Relaxed structures: Cu7Sn

In Cu7Sn, every Sn atom was replaced by Cd, Sb or Pb. Each began in the structure of Cu7Sn, and the atoms and the lattice relaxed within its symmetry.

Cu7Sn (Fm-3m), relaxed in PBEsol (GPAW):
{"group": "Fm-3m", "cell": {"a": 7.407}, "sites": [["Cu", "4a", 0, 0, 0], ["Cu", "24d", 0, 0.25, 0.25], ["Sn", "4b", 0, 0, 0.5]]}

Cu7Sn (Fm-3m), relaxed in r2SCAN-L (VASP):
{"group": "Fm-3m", "cell": {"a": 7.472}, "sites": [["Cu", "4a", 0, 0, 0], ["Cu", "24d", 0, 0.25, 0.25], ["Sn", "4b", 0, 0, 0.5]]}

Cu7Sn (Fm-3m), relaxed in rSCAN (VASP):
{"group": "Fm-3m", "cell": {"a": 7.421}, "sites": [["Cu", "4a", 0, 0, 0], ["Cu", "24d", 0, 0.25, 0.25], ["Sn", "4b", 0, 0, 0.5]]}

Cu7Sn (Fm-3m), relaxed in vdW-DF2 (SIESTA):
{"group": "Fm-3m", "cell": {"a": 7.726}, "sites": [["Cu", "4a", 0, 0, 0], ["Cu", "24d", 0, 0.25, 0.25], ["Sn", "4b", 0, 0, 0.5]]}

Cu7Sb (Fm-3m), relaxed in PBEsol (GPAW):
{"group": "Fm-3m", "cell": {"a": 7.421}, "sites": [["Cu", "4a", 0, 0, 0], ["Cu", "24d", 0, 0.25, 0.25], ["Sb", "4b", 0, 0, 0.5]]}

Cu7Sb (Fm-3m), relaxed in r2SCAN-L (VASP):
{"group": "Fm-3m", "cell": {"a": 7.49}, "sites": [["Cu", "4a", 0, 0, 0], ["Cu", "24d", 0, 0.25, 0.25], ["Sb", "4b", 0, 0, 0.5]]}

Cu7Pb (Fm-3m), relaxed in rSCAN (VASP):
{"group": "Fm-3m", "cell": {"a": 7.51}, "sites": [["Cu", "4a", 0, 0, 0], ["Cu", "24d", 0, 0.25, 0.25], ["Pb", "4b", 0, 0, 0.5]]}

Cu7Pb (Fm-3m), relaxed in vdW-DF2 (SIESTA):
{"group": "Fm-3m", "cell": {"a": 7.848}, "sites": [["Cu", "4a", 0, 0, 0], ["Cu", "24d", 0, 0.25, 0.25], ["Pb", "4b", 0, 0, 0.5]]}
